Relaxed structures: Fm-3m NaCl(110) on Pnma LaFeO3(100)

2 cells of NaCl(110) on 1 of LaFeO3(100), with [001] along [001]; the film is strained by −0.3% and −0.4% in the plane and +0.4% along its normal. The learned potential PET-MAD placed the film on the substrate, for up to three pairs of terminations. DFT then relaxed up to 6 Å on each side of the interface, with the rest of the substrate held and the rest of the film rigid, and the same atoms of each slab alone.

The interface (20 Cl, 14 Fe, 14 La, 20 Na and 42 O atoms), relaxed in r2SCAN+rVV10:
110
Lattice="5.5332 0 0 0 7.8196 0 0 0 51.2" pbc="T T F"
O 3.807 0.089 6.577
O 3.803 3.819 6.577
O 0.402 1.957 7.447
La 2.934 5.866 7.407
Fe 5.383 0.086 7.622
La 2.817 1.957 7.63
Fe 5.381 3.827 7.621
O 5.338 5.861 7.614
O 1.54 4.141 8.647
O 1.538 7.588 8.644
O 4.352 0.262 9.216
O 4.351 3.643 9.214
La 0.08 5.864 10.097
O 2.384 1.955 10.24
Fe 2.748 0.021 10.277
Fe 2.749 3.89 10.278
O 3.104 5.865 10.265
La 5.513 1.955 10.481
O 1.223 4.206 11.501
O 1.223 7.522 11.501
O 3.972 0.311 11.841
O 3.972 3.599 11.841
La 2.731 5.865 12.879
Fe 0 0 13.045
O 0.413 1.955 12.967
Fe 0 3.91 13.045
O 5.12 5.865 13.123
La 2.802 1.955 13.211
O 1.561 4.221 14.249
O 1.561 7.508 14.249
O 4.328 0.311 14.613
O 4.328 3.599 14.613
O 2.353 1.955 15.739
La 0.035 5.865 15.651
Fe 2.767 0 15.817
Fe 2.767 3.91 15.817
O 3.18 5.865 15.895
La 5.498 1.955 15.983
O 1.206 4.221 17.02
O 1.206 7.508 17.02
O 3.972 0.311 17.385
O 3.972 3.599 17.385
La 2.731 5.865 18.423
O 0.413 1.955 18.511
Fe 0 0 18.589
Fe 0 3.91 18.589
O 5.12 5.865 18.666
La 2.802 1.955 18.754
O 1.561 4.221 19.792
O 1.561 7.508 19.792
O 4.324 0.294 20.168
O 4.324 3.617 20.17
La 0.013 5.864 21.18
O 2.396 1.956 21.3
Fe 2.775 3.923 21.371
O 3.14 5.864 21.44
Fe 2.774 7.805 21.368
La 5.483 1.956 21.519
O 1.137 7.6 22.437
O 1.148 4.136 22.456
O 3.879 0.255 23.043
O 3.879 3.654 23.049
O 0.209 1.957 23.981
Fe 0.084 3.981 24.035
La 2.742 5.857 24.044
O 5.149 5.868 23.978
Fe 0.087 7.755 24.026
La 2.626 1.941 24.21
O 1.592 7.682 25.138
O 1.549 4.06 25.2
Cl 3.756 2.235 26.869
Cl 3.796 6.107 26.883
Na 0.986 6.178 26.878
Na 0.913 2.465 26.959
Na 3.704 0.279 28.797
Cl 0.942 0.372 28.815
Na 3.7 4.237 28.848
Cl 0.94 4.284 28.907
Na 0.936 2.291 30.823
Cl 3.703 2.278 30.794
Na 0.932 6.24 30.823
Cl 3.7 6.207 30.816
Cl 0.934 0.344 32.791
Na 3.7 0.344 32.791
Cl 0.934 4.254 32.791
Na 3.7 4.254 32.791
Na 0.934 2.299 34.763
Cl 3.7 2.299 34.763
Na 0.934 6.208 34.763
Cl 3.7 6.208 34.763
Cl 0.934 0.344 36.733
Na 3.7 0.344 36.733
Cl 0.934 4.254 36.733
Na 3.7 4.254 36.733
Na 0.934 2.299 38.705
Cl 3.7 2.299 38.705
Na 0.934 6.208 38.705
Cl 3.7 6.208 38.705
Na 3.698 0.345 40.645
Na 3.698 4.254 40.645
Cl 0.934 0.343 40.692
Cl 0.934 4.253 40.692
Cl 3.702 2.299 42.621
Cl 3.702 6.209 42.621
Na 0.938 2.302 42.717
Na 0.938 6.211 42.717
Na 3.701 0.342 44.442
Na 3.701 4.252 44.442
Cl 0.937 0.344 44.644
Cl 0.937 4.254 44.644

The strained slab of Fm-3m NaCl(110) alone (20 Cl and 20 Na atoms), relaxed in r2SCAN+rVV10:
40
Lattice="5.5332 0 0 0 7.8196 0 0 0 32" pbc="T T F"
Cl 3.71 2.298 7.102
Cl 3.692 6.207 7.106
Na 0.948 2.299 7.303
Na 0.922 6.206 7.304
Na 3.701 0.346 9.024
Na 3.702 4.255 9.024
Cl 0.933 0.346 9.127
Cl 0.933 4.254 9.13
Na 0.931 2.299 11.107
Cl 3.698 2.297 11.059
Na 0.934 6.209 11.107
Cl 3.701 6.208 11.061
Cl 0.934 0.344 13.046
Na 3.7 0.344 13.046
Cl 0.934 4.253 13.046
Na 3.7 4.253 13.046
Na 0.934 2.298 15.017
Cl 3.7 2.298 15.017
Na 0.934 6.208 15.017
Cl 3.7 6.208 15.017
Cl 0.934 0.344 16.988
Na 3.7 0.344 16.988
Cl 0.934 4.253 16.988
Na 3.7 4.253 16.988
Na 0.934 2.298 18.959
Cl 3.7 2.298 18.959
Na 0.934 6.208 18.959
Cl 3.7 6.208 18.959
Cl 0.934 0.343 20.946
Na 3.698 0.344 20.899
Cl 0.934 4.253 20.946
Na 3.698 4.254 20.899
Cl 3.702 2.299 22.875
Cl 3.702 6.209 22.875
Na 0.938 2.301 22.971
Na 0.938 6.211 22.971
Na 3.701 0.342 24.696
Na 3.701 4.251 24.696
Cl 0.937 0.344 24.898
Cl 0.937 4.253 24.898

The interface (20 Cl, 14 Fe, 14 La, 20 Na and 42 O atoms), relaxed in r2SCAN+rVV10:
110
Lattice="5.5332 0 0 0 7.8196 0 0 0 51.2" pbc="T T F"
O 2.05 3.878 6.519
O 3.826 0.021 6.576
O 0.181 1.993 7.512
Fe 0.411 3.865 7.467
O 5.289 5.624 7.466
La 2.92 5.769 7.546
Fe 5.365 0.057 7.588
La 2.816 1.887 7.63
O 1.488 7.561 8.463
O 4.061 3.632 8.978
O 1.283 4.092 9.108
O 4.355 0.176 9.223
O 2.352 1.876 10.236
La 0.024 5.834 10.161
Fe 2.728 3.854 10.332
O 3.069 5.876 10.291
Fe 2.776 0.005 10.358
La 5.479 2.037 10.38
O 1.2 7.496 11.484
O 1.254 4.212 11.628
O 3.972 0.311 11.857
O 3.972 3.599 11.857
La 2.731 5.865 12.895
O 0.413 1.955 12.983
Fe 0 0 13.061
Fe 0 3.91 13.061
O 5.12 5.865 13.139
La 2.802 1.955 13.227
O 1.561 4.221 14.265
O 1.561 7.508 14.265
O 4.328 0.311 14.629
O 4.328 3.599 14.629
La 0.035 5.865 15.667
Fe 2.767 0 15.833
O 2.353 1.955 15.755
Fe 2.767 3.91 15.833
O 3.18 5.865 15.911
La 5.498 1.955 15.999
O 1.206 4.221 17.036
O 1.206 7.508 17.036
O 3.972 0.311 17.401
O 3.972 3.599 17.401
La 2.731 5.865 18.439
O 0.413 1.955 18.527
Fe 0 0 18.605
Fe 0 3.91 18.605
O 5.12 5.865 18.682
La 2.802 1.955 18.77
O 1.561 4.221 19.808
O 1.561 7.508 19.808
O 4.284 3.581 20.079
O 4.322 0.319 20.178
Fe 2.779 3.95 21.339
La 0.035 5.809 21.304
Fe 2.772 7.816 21.341
O 2.398 1.965 21.361
O 3.159 5.9 21.425
La 5.487 1.953 21.516
O 1.153 7.622 22.485
O 4.208 3.705 22.638
O 1.408 4.166 22.766
O 3.983 0.261 23.03
La 2.633 2.029 24.009
La 2.757 5.928 23.958
O 0.199 2.052 24.117
O 5.268 5.882 24.1
Fe 0.131 7.806 24.167
Fe 5.206 3.939 24.26
O 3.424 3.915 25.112
O 1.84 7.777 25.056
Cl 4.791 0.162 26.848
Cl 0.341 4.068 26.927
Na 2.07 0.101 27.212
Na 3.03 4.037 27.249
Na 5.306 2.085 28.831
Na 5.306 6.02 28.838
Cl 2.537 2.067 29.017
Cl 2.549 6.003 29.032
Na 2.571 0.132 30.949
Cl 5.332 0.135 30.866
Na 2.481 4.036 30.939
Cl 5.255 4.042 30.863
Cl 2.524 2.086 32.881
Na 5.291 2.086 32.881
Cl 2.524 5.996 32.881
Na 5.291 5.996 32.881
Na 2.524 0.131 34.852
Cl 5.291 0.131 34.852
Na 2.524 4.041 34.852
Cl 5.291 4.041 34.852
Cl 2.524 2.086 36.823
Na 5.291 2.086 36.823
Cl 2.524 5.996 36.823
Na 5.291 5.996 36.823
Na 2.524 0.131 38.794
Cl 5.291 0.131 38.794
Na 2.524 4.041 38.794
Cl 5.291 4.041 38.794
Na 5.289 2.087 40.734
Na 5.289 5.997 40.734
Cl 2.525 2.085 40.782
Cl 2.525 5.995 40.782
Cl 5.293 0.132 42.711
Cl 5.293 4.041 42.711
Na 2.529 0.134 42.806
Na 2.529 4.044 42.806
Na 5.292 2.084 44.532
Na 5.292 5.994 44.532
Cl 2.527 2.086 44.734
Cl 2.527 5.996 44.734
